Relaxed structures: Pm-3m Ni3Si(110) on P63/mmc PtSn(10-10)

4 cells of Ni3Si(110) on 3 of PtSn(10-10), with [001] along [1-21-3]; the film is strained by +3.4% and −3.2% in the plane and +0.5% along its normal. The learned potential PET-MAD placed the film on the substrate, for up to three pairs of terminations. DFT then relaxed up to 6 Å on each side of the interface, with the rest of the substrate held and the rest of the film rigid, and the same atoms of each slab alone.

The interface (60 Ni, 24 Pt, 20 Si and 24 Sn atoms), relaxed in r2SCAN+rVV10:
128
Lattice="4.1281 5.4663 0 -8.2561 5.4663 0 0 0 38.4" pbc="T T F"
Sn -0.001 1.37 6.659
Sn -4.129 6.836 6.659
Sn -0.001 6.836 6.659
Pt -2.067 2.757 7.715
Pt 2.061 2.757 7.715
Pt -6.196 5.452 7.718
Pt -2.068 5.452 7.718
Pt 2.06 5.452 7.718
Pt -2.067 8.223 7.715
Sn -4.129 4.101 8.852
Sn -0.001 4.101 8.852
Sn -4.129 9.567 8.852
Sn -2.062 1.369 10.05
Sn -6.19 6.836 10.05
Sn -2.062 6.836 10.05
Pt -4.129 2.734 11.232
Pt -0.001 2.734 11.232
Pt -4.13 5.465 11.23
Pt -0.002 5.466 11.23
Pt 4.126 5.465 11.23
Pt -4.129 8.2 11.232
Sn -6.192 4.1 12.405
Sn -2.064 4.1 12.405
Sn 2.064 4.1 12.405
Sn 0 1.367 13.597
Sn -4.128 6.833 13.597
Sn 0 6.833 13.597
Pt -2.095 2.725 14.794
Pt -6.196 5.446 14.793
Pt -2.098 5.462 14.797
Pt 2.079 5.461 14.781
Pt -6.191 8.184 14.772
Pt -2.071 8.192 14.807
Sn -0.009 4.067 15.926
Sn -4.143 9.596 16.035
Sn -4.144 4.093 16.11
Sn -6.27 6.794 17.114
Sn 2.093 6.777 17.149
Sn -2.154 6.825 17.175
Pt -0.004 5.484 18.187
Pt -0.145 2.736 18.288
Pt -4.323 8.173 18.289
Pt -4.016 2.685 18.464
Pt -8.16 5.483 18.512
Pt -4.246 5.5 18.531
Sn -2.17 9.081 19.392
Sn -1.993 4.305 19.47
Ni -6.455 7.572 19.675
Sn 1.966 4.685 19.876
Ni -0.398 1.364 20.701
Ni -2.638 6.665 20.721
Ni -2.715 2.295 20.754
Ni -4.306 4.222 20.849
Ni -0.221 5.814 20.765
Ni -4.536 8.394 20.845
Ni -6.562 5.568 20.851
Ni -0.62 3.56 21.748
Si -6.561 7.575 21.977
Ni -2.408 8.896 21.969
Ni -4.59 6.269 22.086
Si -0.486 7.622 22.064
Si -4.336 10.373 22.065
Si -2.482 4.851 22.176
Ni 1.894 5.98 22.173
Ni -0.259 1.608 23.179
Ni -2.497 2.721 23.21
Ni 1.426 3.95 23.228
Ni -0.411 5.536 23.198
Ni -2.501 6.897 23.241
Ni -4.558 8.333 23.248
Ni -4.529 4.181 23.259
Ni -6.595 5.488 23.302
Ni 3.562 4.939 24.374
Si -0.496 3.496 24.489
Ni -2.486 4.831 24.493
Si -4.535 6.241 24.493
Si 1.585 6.195 24.503
Ni -0.45 7.585 24.466
Si -2.507 8.941 24.483
Ni -6.531 7.514 24.557
Ni -0.445 1.453 25.675
Ni -2.525 2.784 25.696
Ni -4.582 4.176 25.695
Ni 1.625 4.152 25.699
Ni -6.695 5.487 25.724
Ni -0.431 5.532 25.69
Ni -2.502 6.892 25.702
Ni -4.522 8.324 25.692
Ni -0.444 3.482 26.926
Si -2.508 4.848 26.926
Ni -4.572 6.215 26.926
Ni 1.62 6.215 26.926
Si -6.636 7.581 26.926
Si -0.444 7.582 26.926
Ni -2.508 8.948 26.926
Si -4.572 10.315 26.926
Ni -0.446 1.436 28.148
Ni -4.574 4.169 28.148
Ni 1.618 4.169 28.148
Ni -2.51 6.902 28.148
Ni -2.504 2.793 28.151
Ni -6.632 5.526 28.151
Ni -0.44 5.526 28.151
Ni -4.568 8.259 28.151
Ni -2.508 4.849 29.331
Ni -6.636 7.582 29.331
Ni -0.444 7.582 29.331
Ni -4.572 10.315 29.331
Si -0.442 3.483 29.379
Si -4.57 6.216 29.379
Si 1.622 6.216 29.379
Si -2.506 8.949 29.379
Ni -0.438 1.431 30.634
Ni -2.517 2.802 30.636
Ni -4.566 4.164 30.634
Ni 1.626 4.164 30.634
Ni -6.645 5.535 30.636
Ni -0.453 5.535 30.636
Ni -2.502 6.897 30.634
Ni -4.581 8.268 30.636
Si -2.509 4.85 31.655
Si -6.638 7.583 31.655
Si -0.445 7.583 31.655
Si -4.574 10.316 31.655
Ni -0.446 3.482 31.763
Ni -4.574 6.215 31.763
Ni 1.618 6.215 31.763
Ni -2.51 8.949 31.763

The strained slab of Pm-3m Ni3Si(110) alone (60 Ni and 20 Si atoms), relaxed in r2SCAN+rVV10:
80
Lattice="4.1281 5.4663 0 -8.2561 5.4663 0 0 0 24" pbc="T T F"
Ni -0.504 1.343 6.554
Ni -2.585 2.786 6.554
Ni -4.632 4.077 6.554
Ni 1.56 4.077 6.554
Ni -6.713 5.519 6.554
Ni -0.521 5.519 6.554
Ni -2.568 6.81 6.554
Ni -4.649 8.253 6.554
Si 1.553 2.065 7.646
Si -2.575 4.798 7.646
Si 3.617 4.798 7.646
Si -0.511 7.531 7.646
Ni -0.512 3.431 7.69
Ni -4.64 6.164 7.69
Ni 1.552 6.164 7.69
Ni -2.576 8.897 7.69
Ni -0.515 1.388 8.93
Ni -2.572 2.74 8.93
Ni -4.643 4.122 8.93
Ni 1.549 4.122 8.93
Ni -6.7 5.473 8.93
Ni -0.508 5.473 8.93
Ni -2.579 6.855 8.93
Ni -4.636 8.206 8.93
Ni 1.552 2.064 10.127
Si -0.511 3.431 10.144
Ni -2.576 4.797 10.127
Ni 3.617 4.797 10.127
Si -4.639 6.164 10.144
Si 1.553 6.164 10.144
Ni -0.511 7.53 10.127
Si -2.575 8.897 10.144
Ni -0.512 1.381 11.367
Ni -2.576 2.747 11.368
Ni -4.64 4.114 11.367
Ni 1.552 4.114 11.367
Ni -6.704 5.481 11.368
Ni -0.512 5.481 11.368
Ni -2.576 6.848 11.367
Ni -4.64 8.214 11.368
Si 1.552 2.064 12.588
Ni -0.511 3.43 12.588
Si -2.575 4.797 12.588
Si 3.617 4.797 12.588
Ni -4.64 6.164 12.588
Ni 1.553 6.164 12.588
Si -0.511 7.53 12.588
Ni -2.575 8.897 12.588
Ni -0.513 1.385 13.81
Ni -2.572 2.742 13.813
Ni -4.641 4.118 13.81
Ni 1.551 4.118 13.81
Ni -6.7 5.475 13.813
Ni -0.508 5.475 13.813
Ni -2.577 6.851 13.81
Ni -4.636 8.208 13.813
Ni 1.552 2.065 14.993
Si -0.51 3.431 15.041
Ni -2.576 4.798 14.993
Ni 3.616 4.798 14.993
Si -4.638 6.164 15.041
Si 1.554 6.164 15.041
Ni -0.512 7.531 14.993
Si -2.574 8.897 15.041
Ni -0.506 1.379 16.296
Ni -2.585 2.751 16.298
Ni -4.634 4.112 16.296
Ni 1.558 4.112 16.296
Ni -6.713 5.484 16.298
Ni -0.521 5.484 16.298
Ni -2.57 6.845 16.296
Ni -4.649 8.217 16.298
Si 1.551 2.065 17.317
Si -2.577 4.798 17.317
Si 3.615 4.798 17.317
Si -0.513 7.531 17.317
Ni -0.514 3.431 17.425
Ni -4.642 6.164 17.425
Ni 1.55 6.164 17.425
Ni -2.578 8.897 17.425

The interface (60 Ni, 24 Pt, 20 Si and 24 Sn atoms), relaxed in r2SCAN+rVV10:
128
Lattice="4.1281 5.4663 0 -8.2561 5.4663 0 0 0 40.32" pbc="T T F"
Sn -0.001 1.37 7.305
Sn -4.129 6.836 7.305
Sn -0.001 6.836 7.305
Pt -2.067 2.757 8.362
Pt 2.061 2.757 8.362
Pt -6.196 5.452 8.365
Pt -2.068 5.452 8.365
Pt 2.06 5.452 8.365
Pt -2.067 8.223 8.362
Sn -4.129 4.101 9.499
Sn -0.001 4.101 9.499
Sn -4.129 9.567 9.499
Sn -2.062 1.369 10.697
Sn -6.19 6.836 10.697
Sn -2.062 6.836 10.697
Pt -4.129 2.734 11.878
Pt -0.001 2.734 11.878
Pt -4.13 5.465 11.876
Pt -0.002 5.466 11.876
Pt 4.126 5.465 11.876
Pt -4.129 8.2 11.878
Sn -6.192 4.1 13.052
Sn -2.064 4.1 13.052
Sn 2.064 4.1 13.052
Sn 0 1.367 14.244
Sn -4.128 6.833 14.244
Sn 0 6.833 14.244
Pt -2.099 2.728 15.432
Pt -2.095 5.468 15.429
Pt 2.084 5.481 15.421
Pt -6.171 8.184 15.409
Pt -6.186 5.449 15.455
Pt -2.044 8.197 15.476
Sn 0.004 4.062 16.477
Sn -4.137 9.629 16.641
Sn -4.121 4.119 16.74
Sn -1.971 1.368 17.822
Sn -6.208 6.762 17.81
Sn -2.142 6.792 17.824
Pt -0.021 5.45 18.741
Pt 0.111 2.76 18.835
Pt -4.212 8.184 18.848
Pt 0.096 8.106 19.055
Pt 0.016 0.032 19.185
Pt -4.236 5.51 19.181
Sn -2.027 9.266 19.98
Sn -2.078 4.18 20.081
Sn 1.911 4.486 20.321
Ni -6.533 6.28 20.996
Ni -0.153 6.23 21.136
Ni -0.564 2.371 21.157
Ni -4.226 8.843 21.276
Ni -2.569 5.736 22.08
Ni -0.512 8.498 22.099
Ni 1.601 2.953 22.249
Ni 3.638 5.695 22.161
Si -2.525 1.69 22.259
Si -4.676 6.915 22.253
Si -0.48 4.327 22.406
Si -6.707 4.451 22.484
Ni 1.512 5.111 23.343
Ni -2.673 7.801 23.31
Ni -2.547 3.683 23.398
Ni -0.492 2.257 23.526
Ni -4.591 4.997 23.476
Ni -6.661 6.419 23.504
Ni -0.576 6.482 23.48
Ni -4.703 9.188 23.575
Si 1.55 3.021 24.706
Ni -0.493 4.375 24.706
Si -2.561 5.748 24.652
Si 3.621 5.721 24.712
Ni -4.607 7.084 24.695
Ni 1.541 7.107 24.68
Si -0.512 8.456 24.7
Ni -2.556 9.806 24.749
Ni -0.528 2.322 25.949
Ni -2.584 3.705 25.889
Ni 1.586 5.044 25.892
Ni -4.643 5.054 25.945
Ni -6.706 6.431 25.919
Ni -0.487 6.408 25.932
Ni -2.545 7.749 25.888
Ni -4.617 9.123 25.962
Ni 1.557 2.998 27.153
Si -0.507 4.365 27.153
Ni -2.571 5.731 27.153
Ni 3.621 5.731 27.153
Si -4.635 7.098 27.153
Si 1.557 7.098 27.153
Ni -0.507 8.464 27.153
Si -2.571 9.831 27.153
Ni -0.492 2.306 28.391
Ni -2.559 3.674 28.353
Ni -4.62 5.039 28.391
Ni 1.572 5.039 28.391
Ni -6.688 6.407 28.353
Ni -0.495 6.407 28.353
Ni -2.556 7.773 28.391
Ni -4.624 9.14 28.353
Si 1.557 3.008 29.602
Ni -0.496 4.357 29.585
Si -2.571 5.741 29.602
Si 3.621 5.741 29.602
Ni -4.624 7.09 29.585
Ni 1.568 7.09 29.585
Si -0.507 8.475 29.602
Ni -2.56 9.824 29.585
Ni -2.621 3.72 30.761
Ni -6.749 6.454 30.761
Ni -0.557 6.454 30.761
Ni -4.685 9.187 30.761
Ni -0.546 2.323 30.902
Ni -4.674 5.056 30.902
Ni 1.518 5.056 30.902
Ni -2.61 7.789 30.902
Si -0.452 4.329 31.946
Si -4.58 7.062 31.946
Si 1.612 7.062 31.946
Si -2.516 9.795 31.946
Ni 1.588 2.988 32.066
Ni -2.54 5.721 32.066
Ni 3.652 5.721 32.066
Ni -0.476 8.454 32.066
Ni -2.185 3.467 33.043
Ni -6.313 6.2 33.043
Ni -0.121 6.2 33.043
Ni -4.249 8.933 33.043

The strained slab of Pm-3m Ni3Si(110) alone (60 Ni and 20 Si atoms), relaxed in r2SCAN+rVV10:
80
Lattice="4.1281 5.4663 0 -8.2561 5.4663 0 0 0 25.6" pbc="T T F"
Ni -0.505 2.364 6.876
Ni -6.667 6.29 6.86
Ni -0.068 6.187 7.007
Ni -4.183 8.935 6.996
Ni 1.627 3.029 7.878
Ni -2.509 5.749 7.871
Ni 3.592 5.677 7.945
Si -2.435 1.667 7.965
Si -0.529 4.301 8.027
Si -6.544 4.357 8.005
Si -4.692 7.024 7.979
Ni -0.495 8.407 7.957
Ni 1.46 5.083 9.033
Ni -2.687 7.796 9.001
Ni -2.537 3.685 9.057
Ni -4.586 5.042 9.088
Ni -0.46 2.278 9.221
Ni -6.687 6.434 9.18
Ni -0.619 6.449 9.249
Ni -4.728 9.181 9.248
Si 1.562 3.014 10.39
Ni -0.502 4.361 10.403
Si -2.581 5.735 10.369
Si 3.614 5.722 10.409
Ni -4.619 7.082 10.397
Ni 1.537 7.103 10.356
Si -0.506 8.47 10.382
Ni -2.563 9.815 10.359
Ni -0.532 2.317 11.634
Ni -2.594 3.69 11.571
Ni -4.65 5.04 11.607
Ni 1.586 5.044 11.57
Ni -6.718 6.412 11.598
Ni -0.485 6.403 11.638
Ni -2.536 7.766 11.563
Ni -4.61 9.13 11.636
Ni 1.552 2.996 12.834
Si -0.513 4.362 12.834
Ni -2.577 5.729 12.834
Ni 3.615 5.729 12.834
Si -4.641 7.095 12.834
Si 1.552 7.095 12.834
Ni -0.513 8.462 12.834
Si -2.577 9.828 12.834
Ni -2.565 3.671 14.034
Ni -6.694 6.405 14.034
Ni -0.501 6.405 14.034
Ni -4.629 9.138 14.034
Ni -0.498 2.304 14.072
Ni -4.626 5.037 14.072
Ni 1.566 5.037 14.072
Ni -2.562 7.77 14.072
Si 1.551 3.006 15.283
Ni -0.501 4.355 15.266
Si -2.577 5.739 15.283
Si 3.615 5.739 15.283
Ni -4.63 7.088 15.266
Ni 1.563 7.088 15.266
Si -0.513 8.472 15.283
Ni -2.566 9.821 15.266
Ni -2.627 3.718 16.442
Ni -6.755 6.451 16.442
Ni -0.563 6.451 16.442
Ni -4.691 9.184 16.442
Ni -0.552 2.32 16.583
Ni -4.68 5.053 16.583
Ni 1.512 5.053 16.583
Ni -2.616 7.786 16.583
Si -0.458 4.326 17.627
Si -4.586 7.059 17.627
Si 1.606 7.06 17.627
Si -2.522 9.793 17.627
Ni 1.582 2.985 17.747
Ni -2.546 5.718 17.747
Ni 3.646 5.718 17.747
Ni -0.482 8.451 17.747
Ni -2.191 3.464 18.724
Ni -6.319 6.197 18.724
Ni -0.127 6.197 18.724
Ni -4.255 8.931 18.724

The interface (60 Ni, 24 Pt, 20 Si and 24 Sn atoms), relaxed in r2SCAN+rVV10:
128
Lattice="4.1281 5.4663 0 -8.2561 5.4663 0 0 0 38.4" pbc="T T F"
Sn -0.001 1.37 6.652
Sn -4.129 6.836 6.652
Sn -0.001 6.836 6.652
Pt -2.067 2.757 7.708
Pt 2.061 2.757 7.708
Pt -6.196 5.452 7.712
Pt -2.068 5.452 7.712
Pt 2.06 5.452 7.712
Pt -2.067 8.223 7.708
Sn -4.129 4.101 8.845
Sn -0.001 4.101 8.845
Sn -4.129 9.567 8.845
Sn -2.062 1.369 10.044
Sn -6.19 6.836 10.044
Sn -2.062 6.836 10.044
Pt -4.129 2.734 11.225
Pt -0.001 2.734 11.225
Pt -4.13 5.465 11.223
Pt -0.002 5.466 11.223
Pt 4.126 5.465 11.223
Pt -4.129 8.2 11.225
Sn -6.192 4.1 12.399
Sn -2.064 4.1 12.399
Sn 2.064 4.1 12.399
Sn 0 1.367 13.59
Sn -4.128 6.833 13.59
Sn 0 6.833 13.59
Pt -6.194 5.455 14.718
Pt -2.087 2.741 14.797
Pt -2.014 5.466 14.754
Pt 2.08 5.463 14.812
Pt -6.18 8.202 14.789
Pt -2.093 8.221 14.821
Sn 0.02 4.095 16.045
Sn -4.113 4.16 16.01
Sn -4.148 9.566 16.116
Sn -6.105 6.638 17.056
Sn -2.063 6.851 17.085
Sn 1.986 6.858 17.152
Pt -3.997 5.62 18.326
Pt 0.526 2.849 18.369
Pt -4.168 2.876 18.478
Pt -8.046 5.607 18.472
Pt -0.299 5.608 18.572
Pt -4.836 8.286 18.618
Sn -1.758 3.546 19.286
Sn -2.483 8.791 19.42
Sn 2.048 4.961 19.504
Ni -5.064 4.745 20.499
Ni -0.927 1.437 20.701
Ni -3.557 6.905 20.713
Si -1.45 5.881 20.841
Si -7.315 5.723 20.902
Si -3.726 3.014 21.01
Ni 0.233 4.371 21.008
Si -5.423 8.225 21.003
Ni -1.646 3.35 21.966
Ni 2.688 4.88 22.01
Ni 0.844 6.51 21.961
Ni -1.455 7.775 22.044
Ni -3.41 9.117 21.984
Ni 0.832 2.332 22.079
Ni -3.337 5.046 22.127
Ni -5.479 6.286 22.166
Ni -1.192 5.58 23.151
Si -1.318 1.511 23.283
Si 0.749 4.305 23.331
Ni -7.602 5.673 23.257
Si -3.438 7.046 23.321
Ni -3.563 2.974 23.392
Si -5.474 4.291 23.365
Ni -5.408 8.374 23.376
Ni 0.723 2.238 24.529
Ni -1.351 3.577 24.454
Ni 2.778 4.972 24.525
Ni 0.734 6.351 24.506
Ni -1.424 7.595 24.517
Ni -3.364 9.108 24.514
Ni -3.315 5.039 24.551
Ni -5.506 6.307 24.568
Ni -1.339 1.558 25.744
Ni -5.425 4.248 25.74
Ni 0.704 4.292 25.74
Si -3.394 2.92 25.771
Si -1.323 5.635 25.76
Si -7.54 5.654 25.768
Ni -3.45 7.048 25.772
Si -5.475 8.392 25.779
Ni 0.721 2.236 26.981
Ni -1.343 3.603 26.981
Ni -3.407 4.97 26.981
Ni 2.785 4.97 26.981
Ni -5.471 6.336 26.981
Ni 0.721 6.336 26.981
Ni -1.343 7.703 26.981
Ni -3.407 9.069 26.981
Si -1.341 1.555 28.203
Ni -3.407 2.92 28.204
Si -5.469 4.288 28.203
Si 0.723 4.288 28.203
Ni -7.535 5.653 28.204
Ni -1.343 5.653 28.204
Si -3.405 7.021 28.203
Ni -5.471 8.386 28.204
Ni 0.719 2.242 29.401
Ni -1.346 3.6 29.403
Ni -3.41 4.975 29.401
Ni 2.783 4.975 29.401
Ni -5.474 6.333 29.403
Ni 0.719 6.333 29.403
Ni -1.346 7.708 29.401
Ni -3.41 9.067 29.403
Ni -1.342 1.554 30.634
Ni -5.47 4.288 30.634
Ni 0.722 4.288 30.634
Ni -3.406 7.021 30.634
Si -3.403 2.921 30.694
Si -7.531 5.654 30.694
Si -1.339 5.654 30.694
Si -5.467 8.387 30.694
Ni 0.742 2.195 31.773
Ni -1.357 3.646 31.777
Ni -3.386 4.928 31.773
Ni 2.806 4.928 31.773
Ni -5.485 6.379 31.777
Ni 0.707 6.379 31.777
Ni -1.322 7.662 31.773
Ni -3.422 9.112 31.777

The strained slab of Pm-3m Ni3Si(110) alone (60 Ni and 20 Si atoms), relaxed in r2SCAN+rVV10:
80
Lattice="4.1281 5.4663 0 -8.2561 5.4663 0 0 0 24" pbc="T T F"
Ni -1.31 1.565 6.552
Ni -5.438 4.298 6.552
Ni 0.754 4.298 6.552
Ni -3.374 7.032 6.552
Si -3.374 2.932 6.684
Si -7.502 5.665 6.684
Si -1.31 5.665 6.684
Si -5.438 8.399 6.684
Ni 0.76 2.248 7.68
Ni -1.317 3.616 7.679
Ni -3.368 4.981 7.68
Ni 2.825 4.981 7.68
Ni -5.446 6.349 7.679
Ni 0.747 6.349 7.679
Ni -1.304 7.715 7.68
Ni -3.381 9.082 7.679
Si -1.309 1.566 8.954
Ni -3.374 2.932 8.996
Si -5.437 4.299 8.954
Si 0.755 4.299 8.954
Ni -7.502 5.665 8.996
Ni -1.31 5.665 8.996
Si -3.373 7.032 8.954
Ni -5.438 8.398 8.996
Ni 0.75 2.251 10.174
Ni -1.305 3.612 10.173
Ni -3.378 4.984 10.174
Ni 2.814 4.985 10.174
Ni -5.433 6.345 10.173
Ni 0.759 6.345 10.173
Ni -1.314 7.718 10.174
Ni -3.369 9.078 10.173
Ni -1.31 1.565 11.4
Si -3.373 2.932 11.427
Ni -5.438 4.298 11.4
Ni 0.754 4.298 11.4
Si -7.501 5.665 11.427
Si -1.309 5.665 11.427
Ni -3.374 7.031 11.4
Si -5.437 8.398 11.427
Ni 0.754 2.248 12.629
Ni -1.31 3.615 12.629
Ni -3.374 4.981 12.629
Ni 2.818 4.981 12.629
Ni -5.438 6.348 12.629
Ni 0.754 6.348 12.629
Ni -1.31 7.715 12.629
Ni -3.374 9.081 12.629
Si -1.308 1.567 13.851
Ni -3.374 2.932 13.852
Si -5.436 4.3 13.851
Si 0.756 4.3 13.851
Ni -7.502 5.665 13.852
Ni -1.31 5.665 13.852
Si -3.372 7.033 13.851
Ni -5.438 8.398 13.852
Ni 0.752 2.254 15.049
Ni -3.377 4.987 15.049
Ni 2.816 4.987 15.049
Ni -1.312 7.72 15.049
Ni -1.312 3.612 15.051
Ni -5.441 6.345 15.051
Ni 0.752 6.345 15.051
Ni -3.377 9.079 15.051
Ni -1.309 1.566 16.283
Si -3.37 2.933 16.342
Ni -5.437 4.3 16.283
Ni 0.755 4.3 16.283
Si -7.498 5.666 16.342
Si -1.306 5.666 16.342
Ni -3.373 7.033 16.283
Si -5.434 8.399 16.342
Ni 0.775 2.207 17.422
Ni -1.324 3.658 17.425
Ni -3.353 4.94 17.422
Ni 2.839 4.94 17.422
Ni -5.452 6.391 17.425
Ni 0.74 6.391 17.425
Ni -1.289 7.673 17.422
Ni -3.388 9.124 17.425
